Relaxed crystal structures

LiAl3 (Pm-3m), relaxed in PBE:
{"group": "Pm-3m", "cell": {"a": 4.026}, "sites": [["Li", "1a", 0, 0, 0], ["Al", "3c", 0, 0.5, 0.5]]}

LiAlB4 (P6/mmm), relaxed in PBE:
{"group": "P6/mmm", "cell": {"a": 3.001, "c": 6.688}, "sites": [["Al", "1a", 0, 0, 0], ["Li", "1b", 0, 0, 0.5], ["B", "4h", "1/3", "2/3", 0.2345]]}

LiAl2B6 (R-3m), relaxed in PBE:
{"group": "R-3m", "cell": {"a": 5.205, "c": 9.656}, "sites": [["Li", "3a", 0, 0, 0], ["Al", "6c", 0, 0, 0.3308], ["B", "18g", 0.3326, 0, 0.5]]}

LiAlB4 (Immm), relaxed in PBE:
{"group": "Immm", "cell": {"a": 3.019, "b": 5.17, "c": 6.445}, "sites": [["Li", "2a", 0, 0, 0], ["Al", "2c", 0.5, 0.5, 0], ["B", "8l", 0, 0.3318, 0.2509]]}

LiAl2B6 (P6/mmm), relaxed in PBE:
{"group": "P6/mmm", "cell": {"a": 3.004, "c": 9.967}, "sites": [["Li", "1a", 0, 0, 0], ["Al", "2e", 0, 0, 0.3308], ["B", "4h", "1/3", "2/3", 0.1797], ["B", "2d", "1/3", "2/3", 0.5]]}

LiAl2B6 (P6/mmm), relaxed in PBE:
{"group": "P6/mmm", "cell": {"a": 5.208, "c": 3.223}, "sites": [["Li", "1a", 0, 0, 0], ["Al", "2c", "1/3", "2/3", 0], ["B", "6k", 0.333, 0, 0.5]]}

Li2Al3B10 (Cmmm), relaxed in PBE:
{"group": "Cmmm", "cell": {"a": 15.062, "b": 5.196, "c": 3.232}, "sites": [["Al", "2a", 0, 0, 0], ["Al", "4g", 0.2, 0, 0], ["Li", "4g", 0.402, 0, 0], ["B", "4j", 0, 0.3318, 0.5], ["B", "8q", 0.2, 0.3333, 0.5], ["B", "8q", 0.3999, 0.3327, 0.5]]}

LiAlB8 (Cmmm), relaxed in PBE:
{"group": "Cmmm", "cell": {"a": 9.666, "b": 10.061, "c": 3.976}, "sites": [["Li", "4g", 0.1629, 0, 0], ["Al", "4i", 0, 0.3571, 0], ["B", "8m", 0.25, 0.25, 0.2023], ["B", "4h", 0.4122, 0, 0.5], ["B", "4j", 0, 0.084, 0.5], ["B", "8q", 0.1432, 0.1756, 0.5], ["B", "8q", 0.177, 0.3546, 0.5]]}
